Relaxed structures from a DFT study of CHCC adsorbed on Al-terminated Al3Ta(110)

They can include metastable forms and reference structures, such as a clean host or a free molecule. Learned potentials proposed many of the starting structures, and made any amorphous part.

A slab (Al66C3HTa18), relaxed in rev-vdW-DF2 with the first 48 atoms held:
88
Lattice="10.8783 0 0 -2.7196 12.8247 0 0 0 25" pbc="T T F"
Al 1.36 2.138 6
Al 4.079 2.138 6
Al 6.799 2.138 6
Al 9.518 2.138 6
Al -1.36 6.412 6
Al 1.36 6.412 6
Al 4.079 6.412 6
Al 6.799 6.412 6
Al -1.36 10.687 6
Al 1.36 10.687 6
Al 4.079 10.687 6
Al 6.799 10.687 6
Al 0 0 7.36
Ta 2.72 0 7.36
Al 5.439 0 7.36
Ta 8.159 0 7.36
Ta 0 4.275 7.36
Al 2.72 4.275 7.36
Ta 5.439 4.275 7.36
Al 8.159 4.275 7.36
Al 0 8.55 7.36
Ta 2.72 8.55 7.36
Al 5.439 8.55 7.36
Ta 8.159 8.55 7.36
Al 1.36 2.138 8.72
Al 4.079 2.138 8.72
Al 6.799 2.138 8.72
Al 9.518 2.138 8.72
Al -1.36 6.412 8.72
Al 1.36 6.412 8.72
Al 4.079 6.412 8.72
Al 6.799 6.412 8.72
Al -1.36 10.687 8.72
Al 1.36 10.687 8.72
Al 4.079 10.687 8.72
Al 6.799 10.687 8.72
Ta 0 0 10.079
Al 2.72 0 10.079
Ta 5.439 0 10.079
Al 8.159 0 10.079
Al 0 4.275 10.079
Ta 2.72 4.275 10.079
Al 5.439 4.275 10.079
Ta 8.159 4.275 10.079
Ta 0 8.55 10.079
Al 2.72 8.55 10.079
Ta 5.439 8.55 10.079
Al 8.159 8.55 10.079
Al 1.361 2.134 11.415
Al 4.078 2.138 11.416
Al 6.796 2.141 11.416
Al 9.519 2.137 11.415
Al 1.354 6.406 11.41
Al 4.085 6.405 11.409
Al -1.361 10.684 11.442
Al 1.356 10.692 11.407
Al 4.083 10.692 11.409
Al 6.8 10.685 11.443
Al 6.806 6.422 11.453
Al 9.51 6.422 11.453
Ta 8.158 0.009 12.806
Ta -0.001 4.276 12.8
Ta 5.438 4.282 12.792
Ta 2.72 8.541 12.758
Ta 8.159 8.587 12.754
Ta 0.001 12.821 12.796
Al 0.019 8.537 12.945
Al 5.419 8.542 12.945
Al 5.438 0 13.011
Al 2.719 4.275 13.007
Al 8.158 4.286 12.95
Al 8.16 12.806 12.989
Al 4.076 2.139 14.05
Al 1.374 6.414 14.05
Al 4.065 6.413 14.048
Al 1.388 10.664 14.042
Al 4.05 10.666 14.044
Al 1.36 2.144 14.058
Al 6.796 2.142 14.059
Al 9.522 2.147 14.064
Al -1.266 10.693 14.142
Al 6.704 10.697 14.143
Al -1.343 6.402 14.181
Al 6.779 6.404 14.178
C 8.155 8.276 15.037
C 8.157 9.626 14.967
C 8.156 7 15.605
H 8.154 6.866 16.699

A slab (Al66C3HTa18), relaxed in rev-vdW-DF2 with the first 48 atoms held:
88
Lattice="10.8783 0 0 -2.7196 12.8247 0 0 0 25" pbc="T T F"
Al 1.36 2.138 6
Al 4.079 2.138 6
Al 6.799 2.138 6
Al 9.518 2.138 6
Al -1.36 6.412 6
Al 1.36 6.412 6
Al 4.079 6.412 6
Al 6.799 6.412 6
Al -1.36 10.687 6
Al 1.36 10.687 6
Al 4.079 10.687 6
Al 6.799 10.687 6
Al 0 0 7.36
Ta 2.72 0 7.36
Al 5.439 0 7.36
Ta 8.159 0 7.36
Ta 0 4.275 7.36
Al 2.72 4.275 7.36
Ta 5.439 4.275 7.36
Al 8.159 4.275 7.36
Al 0 8.55 7.36
Ta 2.72 8.55 7.36
Al 5.439 8.55 7.36
Ta 8.159 8.55 7.36
Al 1.36 2.138 8.72
Al 4.079 2.138 8.72
Al 6.799 2.138 8.72
Al 9.518 2.138 8.72
Al -1.36 6.412 8.72
Al 1.36 6.412 8.72
Al 4.079 6.412 8.72
Al 6.799 6.412 8.72
Al -1.36 10.687 8.72
Al 1.36 10.687 8.72
Al 4.079 10.687 8.72
Al 6.799 10.687 8.72
Ta 0 0 10.079
Al 2.72 0 10.079
Ta 5.439 0 10.079
Al 8.159 0 10.079
Al 0 4.275 10.079
Ta 2.72 4.275 10.079
Al 5.439 4.275 10.079
Ta 8.159 4.275 10.079
Ta 0 8.55 10.079
Al 2.72 8.55 10.079
Ta 5.439 8.55 10.079
Al 8.159 8.55 10.079
Al 4.079 2.137 11.41
Al 6.8 2.138 11.41
Al -1.359 6.411 11.419
Al 1.359 6.402 11.415
Al 4.079 6.409 11.409
Al 6.8 6.418 11.415
Al 1.359 10.686 11.41
Al 4.079 10.687 11.41
Al 1.355 2.13 11.45
Al 9.523 2.133 11.453
Al -1.361 10.697 11.458
Al 6.802 10.699 11.455
Ta 2.751 0.004 12.736
Ta 8.128 0.001 12.735
Ta 0.001 4.264 12.784
Ta 5.437 4.281 12.798
Ta 2.721 8.537 12.797
Ta 8.158 8.557 12.782
Al 8.159 12.802 12.85
Al 2.706 4.231 13.027
Al 8.173 4.235 13.031
Al -0.01 8.568 13.032
Al 5.449 8.571 13.028
Al 2.72 12.823 12.99
Al 4.091 2.104 14.047
Al 6.793 2.103 14.047
Al 1.346 6.398 14.047
Al 4.079 6.407 14.041
Al 6.816 6.415 14.046
Al 1.37 10.716 14.046
Al 4.064 10.714 14.046
Al 9.516 6.407 14.052
Al 1.354 2.037 14.196
Al 9.521 2.037 14.197
Al -1.34 10.738 14.209
Al 6.782 10.737 14.208
C 8.158 11.624 15.413
C -0.001 1.387 15.709
C -0.001 0.027 15.784
H -0.001 2.017 16.607
